Relaxed structures: Pm-3m PrB6(111) on Pnma GeSe(100)

4 cells of PrB6(111) on 7 of GeSe(100), with [10-1] along [011]; the film is strained by +3.4% and −1.1% in the plane and −0.7% along its normal. The learned potential PET-MAD placed the film on the substrate, for up to three pairs of terminations. DFT then relaxed up to 6 Å on each side of the interface, with the rest of the substrate held and the rest of the film rigid, and the same atoms of each slab alone.

The interface (120 B, 70 Ge, 20 Pr and 70 Se atoms), relaxed in r2SCAN+rVV10:
280
Lattice="3.7854 4.5711 0 -15.1417 13.7133 0 0 0 51.2" pbc="T T F"
Ge -0.952 2.819 6.844
Ge -4.737 7.391 6.844
Ge -0.952 7.391 6.844
Ge -12.308 11.962 6.844
Ge -8.523 11.962 6.844
Ge -4.737 11.962 6.844
Ge -12.308 16.533 6.844
Se -2.842 4.536 7.056
Se 0.943 4.536 7.056
Se -6.628 9.107 7.056
Se -2.842 9.107 7.056
Se -14.198 13.678 7.056
Se -10.413 13.678 7.056
Se -6.628 13.678 7.056
Se -0.948 2.262 9.317
Se -4.734 6.833 9.317
Se -0.948 6.833 9.317
Se -12.305 11.404 9.317
Se -8.519 11.404 9.317
Se -4.734 11.404 9.317
Se -12.305 15.975 9.317
Ge -2.841 5.123 9.533
Ge 0.944 5.123 9.533
Ge -10.412 9.694 9.533
Ge -6.627 9.694 9.533
Ge -2.842 9.694 9.533
Ge -14.198 14.265 9.533
Ge -10.412 14.265 9.533
Ge -0.946 4.04 12.361
Ge 2.839 4.04 12.361
Ge -8.517 8.611 12.361
Ge -4.732 8.611 12.361
Ge -0.946 8.611 12.361
Ge -12.303 13.182 12.361
Ge -8.517 13.182 12.361
Se 0.946 2.337 12.629
Se -6.625 6.908 12.629
Se -2.839 6.908 12.629
Se 0.946 6.908 12.629
Se -10.41 11.479 12.629
Se -6.625 11.479 12.629
Se -10.41 16.05 12.629
Se -4.732 4.623 14.857
Se -0.946 4.623 14.857
Se 2.839 4.623 14.857
Se -8.517 9.194 14.857
Se -4.732 9.194 14.857
Se -12.303 13.765 14.857
Se -8.517 13.765 14.857
Ge 0.946 1.754 15.125
Ge -6.625 6.325 15.125
Ge -2.839 6.325 15.125
Ge 0.946 6.325 15.125
Ge -10.41 10.896 15.125
Ge -6.625 10.896 15.125
Ge -10.41 15.467 15.125
Ge -0.946 2.817 17.813
Ge -4.732 7.388 17.813
Ge -0.946 7.388 17.813
Ge -12.303 11.959 17.813
Ge -8.517 11.959 17.813
Ge -4.732 11.959 17.813
Ge -12.303 16.53 17.813
Se -2.839 4.519 18.081
Se 0.946 4.52 18.081
Se -6.624 9.091 18.081
Se -2.839 9.091 18.081
Se -14.195 13.662 18.081
Se -10.41 13.662 18.081
Se -6.625 13.662 18.081
Se -0.946 2.234 20.309
Se -4.732 6.805 20.309
Se -0.946 6.805 20.309
Se -12.303 11.376 20.309
Se -8.517 11.376 20.309
Se -4.732 11.376 20.309
Se -12.303 15.947 20.309
Ge -2.839 5.103 20.577
Ge 0.946 5.103 20.577
Ge -10.41 9.674 20.577
Ge -6.625 9.674 20.577
Ge -2.839 9.674 20.577
Ge -14.195 14.245 20.577
Ge -10.41 14.245 20.577
Ge -0.946 4.04 23.265
Ge 2.839 4.04 23.265
Ge -8.517 8.611 23.265
Ge -4.732 8.611 23.265
Ge -0.946 8.611 23.265
Ge -12.303 13.182 23.265
Ge -8.517 13.182 23.265
Se 0.946 2.337 23.533
Se -6.625 6.908 23.533
Se -2.839 6.908 23.533
Se 0.946 6.908 23.533
Se -10.41 11.479 23.533
Se -6.625 11.479 23.533
Se -10.41 16.05 23.533
Se -4.732 4.623 25.761
Se -0.946 4.623 25.761
Se 2.839 4.623 25.761
Se -8.517 9.194 25.761
Se -4.732 9.194 25.761
Se -12.303 13.765 25.761
Se -8.517 13.765 25.761
Ge 0.946 1.754 26.029
Ge -6.625 6.325 26.029
Ge -2.839 6.325 26.029
Ge 0.946 6.325 26.029
Ge -10.41 10.896 26.029
Ge -6.625 10.896 26.029
Ge -10.41 15.467 26.029
Ge -12.368 16.528 28.554
Ge -8.389 12.085 28.746
Ge -1.045 2.782 28.805
Ge -12.192 11.937 28.83
Ge -4.64 12.175 28.782
Ge -1.053 7.412 28.871
Se -14.201 13.591 28.937
Se 0.85 4.495 29.006
Ge -4.655 7.569 28.981
Se -10.356 13.741 29.017
Se -6.541 13.802 28.968
Se -2.911 4.439 29.12
Se -2.774 9.226 29.13
Se -6.526 9.314 29.128
Se -12.358 15.938 31.022
Se -0.984 2.077 31.327
Se -8.419 11.684 31.299
Se -12.265 11.519 31.366
Se -4.692 11.622 31.351
Ge -14.144 14.102 31.378
Ge 0.913 4.876 31.528
Se -1.012 6.631 31.451
Se -4.671 7.148 31.515
Ge -10.426 14.388 31.454
Ge -6.584 9.966 31.587
Ge -3.038 5.113 31.719
Ge -10.233 9.903 31.74
Ge -2.788 9.989 31.757
B -2.94 4.411 33.993
B -10.003 9.689 34.016
B -3.2 9.752 34.02
B -4.306 8.527 34.148
B -4.832 10.06 34.138
B -8.915 10.941 34.11
B -2.393 2.856 34.174
B -1.335 4.067 34.184
B -10.503 11.263 34.17
B -11.879 15.424 34.162
B -10.814 16.649 34.168
B -12.408 16.964 34.173
Pr -7.213 8.394 34.446
Pr 0.284 1.603 34.54
Pr -1.525 7.287 34.515
Pr -9.206 14.159 34.531
B -6.444 12.793 34.815
B 1.701 4.299 34.9
B -0.006 4.634 34.924
B -3.966 5.418 34.852
B -5.673 5.737 34.877
B 1.129 5.965 34.9
B -4.538 7.072 34.883
B -5.847 11.134 34.866
B -7.567 11.457 34.877
B -11.546 12.283 34.91
B -13.254 12.619 34.907
B -12.127 13.943 34.871
B -4.897 5.078 36.335
B 1.91 5.312 36.347
B -3.76 6.424 36.317
B -5.491 6.753 36.327
B -6.792 10.82 36.328
B -5.652 12.178 36.29
B -7.37 12.508 36.304
B -11.343 13.312 36.336
B -13.056 13.652 36.342
B 0.769 3.97 36.37
B 0.194 5.651 36.358
B -12.489 11.969 36.364
Pr -2.191 3.867 36.899
Pr -4.067 9.57 36.878
Pr -9.754 10.69 36.88
Pr -11.652 16.442 36.914
B -0.615 1.241 37.3
B 0.533 2.585 37.292
B -0.786 6.611 37.301
B -2.513 6.943 37.293
B -6.456 7.742 37.279
B -8.182 8.097 37.272
B -1.36 8.285 37.282
B -7.025 9.437 37.268
B -8.349 13.466 37.277
B -10.078 13.806 37.293
B -14.03 14.615 37.295
B -8.931 15.153 37.288
B 0.156 0.571 38.737
B 1.302 1.918 38.725
B -0.42 2.254 38.731
B -1.742 6.284 38.738
B -7.417 7.425 38.722
B -0.595 7.631 38.725
B -2.319 7.967 38.723
B -6.265 8.768 38.71
B -7.992 9.112 38.708
B -9.303 13.136 38.729
B -8.158 14.482 38.718
B -9.883 14.821 38.724
Pr 0.983 5.024 39.169
Pr -4.696 6.167 39.169
Pr -6.588 11.88 39.169
Pr -12.266 13.023 39.169
B -1.403 3.218 39.675
B -3.112 3.56 39.682
B -1.976 4.901 39.668
B -3.295 8.932 39.675
B -5.005 9.274 39.682
B -8.973 10.074 39.675
B -10.683 10.416 39.682
B -3.869 10.615 39.668
B -9.547 11.758 39.668
B -10.866 15.788 39.675
B -12.576 16.13 39.682
B -11.44 17.472 39.668
B -2.35 2.882 41.118
B 2.754 3.43 41.117
B -1.203 4.231 41.111
B -2.924 4.572 41.117
B -4.243 8.596 41.118
B -9.921 9.739 41.118
B -3.096 9.945 41.111
B -4.817 10.286 41.117
B -8.774 11.088 41.111
B -10.495 11.429 41.117
B -11.814 15.452 41.118
B -10.667 16.802 41.111
Pr 0.353 1.605 41.508
Pr -1.539 7.319 41.508
Pr -7.217 8.461 41.508
Pr -9.11 14.175 41.508
B 1.761 4.394 42.084
B 0.064 4.727 42.088
B -3.917 5.537 42.084
B -5.614 5.87 42.088
B 1.19 6.056 42.065
B -4.488 7.198 42.065
B -5.81 11.251 42.084
B -7.507 11.584 42.088
B -11.488 12.393 42.084
B -13.185 12.727 42.088
B -6.38 12.912 42.065
B -12.059 14.055 42.065
B 0.828 4.088 43.574
B -4.85 5.231 43.574
B 1.949 5.405 43.551
B 0.259 5.736 43.556
B -3.729 6.548 43.551
B -5.419 6.879 43.556
B -6.742 10.945 43.574
B -12.421 12.088 43.574
B -5.622 12.262 43.551
B -7.312 12.593 43.556
B -11.3 13.405 43.551
B -12.99 13.736 43.556
Pr -2.14 3.897 43.863
Pr -4.033 9.611 43.863
Pr -9.711 10.753 43.863
Pr -11.604 16.467 43.863
B -0.479 1.383 44.266
B 0.576 2.605 44.272
B -0.788 6.784 44.262
B -2.372 7.097 44.266
B -6.466 7.927 44.262
B -8.05 8.239 44.266
B -1.317 8.319 44.272
B -6.995 9.461 44.272
B -8.359 13.641 44.262
B -9.943 13.953 44.266
B -14.037 14.784 44.262
B -8.887 15.175 44.272

The strained slab of Pm-3m PrB6(111) alone (120 B and 20 Pr atoms), relaxed in r2SCAN+rVV10:
140
Lattice="3.7854 4.5711 0 -15.1417 13.7133 0 0 0 24" pbc="T T F"
B -2.406 2.83 6.939
B -1.342 4.051 6.944
B -2.938 4.364 6.948
B -4.299 8.544 6.939
B -9.977 9.687 6.939
B -3.235 9.765 6.944
B -4.83 10.078 6.948
B -8.913 10.908 6.944
B -10.509 11.221 6.948
B -11.87 15.4 6.939
B -10.805 16.622 6.944
B -12.401 16.934 6.948
Pr 0.328 1.579 7.42
Pr -1.564 7.293 7.42
Pr -7.242 8.435 7.42
Pr -9.135 14.149 7.42
B 1.711 4.269 7.689
B -0.002 4.603 7.697
B -3.967 5.412 7.689
B -5.68 5.746 7.697
B 1.134 5.927 7.663
B -4.544 7.07 7.663
B -5.86 11.126 7.689
B -7.572 11.46 7.697
B -11.538 12.269 7.689
B -13.251 12.603 7.697
B -6.437 12.784 7.663
B -12.115 13.927 7.663
B 1.91 5.296 9.134
B 0.196 5.634 9.141
B -3.769 6.439 9.134
B -5.482 6.776 9.141
B -5.661 12.153 9.134
B -7.375 12.49 9.141
B -11.339 13.295 9.134
B -13.053 13.633 9.141
B 0.77 3.953 9.162
B -4.908 5.096 9.162
B -6.801 10.81 9.162
B -12.479 11.953 9.162
Pr -2.185 3.852 9.711
Pr -4.078 9.566 9.711
Pr -9.756 10.709 9.711
Pr -11.649 16.423 9.711
B -0.619 1.225 10.107
B 0.533 2.573 10.101
B -0.782 6.599 10.103
B -2.512 6.939 10.107
B -6.46 7.742 10.103
B -8.19 8.082 10.107
B -1.36 8.287 10.101
B -7.038 9.429 10.101
B -8.352 13.456 10.103
B -10.082 13.796 10.107
B -14.03 14.599 10.103
B -8.931 15.143 10.101
B 0.154 0.559 11.548
B 1.299 1.903 11.537
B -0.422 2.241 11.539
B -1.738 6.273 11.548
B -7.416 7.416 11.548
B -0.594 7.617 11.537
B -2.315 7.955 11.539
B -6.272 8.76 11.537
B -7.993 9.098 11.539
B -9.309 13.13 11.548
B -8.165 14.474 11.537
B -9.886 14.812 11.539
Pr 0.981 5.013 11.985
Pr -4.697 6.156 11.985
Pr -6.59 11.87 11.985
Pr -12.268 13.012 11.985
B -1.405 3.207 12.491
B -3.114 3.549 12.498
B -1.978 4.89 12.484
B -3.297 8.921 12.491
B -5.007 9.263 12.498
B -8.975 10.063 12.491
B -10.685 10.406 12.498
B -3.87 10.604 12.484
B -9.549 11.747 12.484
B -10.868 15.777 12.491
B -12.578 16.119 12.498
B -11.441 17.461 12.484
B -2.352 2.871 13.934
B 2.752 3.419 13.932
B -1.205 4.22 13.927
B -2.926 4.561 13.932
B -4.245 8.585 13.934
B -9.923 9.728 13.934
B -3.098 9.934 13.927
B -4.819 10.275 13.932
B -8.776 11.077 13.927
B -10.497 11.418 13.932
B -11.816 15.441 13.934
B -10.669 16.791 13.927
Pr 0.352 1.594 14.324
Pr -1.541 7.308 14.324
Pr -7.219 8.45 14.324
Pr -9.112 14.164 14.324
B 1.759 4.383 14.899
B 0.062 4.716 14.904
B -3.919 5.526 14.899
B -5.616 5.859 14.904
B 1.189 6.045 14.881
B -4.489 7.187 14.881
B -5.812 11.24 14.899
B -7.509 11.573 14.904
B -11.49 12.383 14.899
B -13.187 12.716 14.904
B -6.382 12.901 14.881
B -12.06 14.044 14.881
B 0.827 4.077 16.39
B -4.851 5.22 16.39
B 1.947 5.394 16.367
B 0.257 5.725 16.372
B -3.731 6.537 16.367
B -5.421 6.868 16.372
B -6.744 10.934 16.39
B -12.422 12.077 16.39
B -5.624 12.251 16.367
B -7.314 12.582 16.372
B -11.302 13.394 16.367
B -12.992 13.725 16.372
Pr -2.142 3.886 16.679
Pr -4.035 9.6 16.679
Pr -9.713 10.742 16.679
Pr -11.606 16.456 16.679
B -0.481 1.372 17.082
B 0.574 2.594 17.088
B -0.79 6.774 17.078
B -2.374 7.086 17.082
B -6.468 7.916 17.078
B -8.052 8.228 17.082
B -1.319 8.308 17.088
B -6.997 9.45 17.088
B -8.361 13.63 17.078
B -9.944 13.942 17.082
B -14.039 14.773 17.078
B -8.889 15.164 17.088
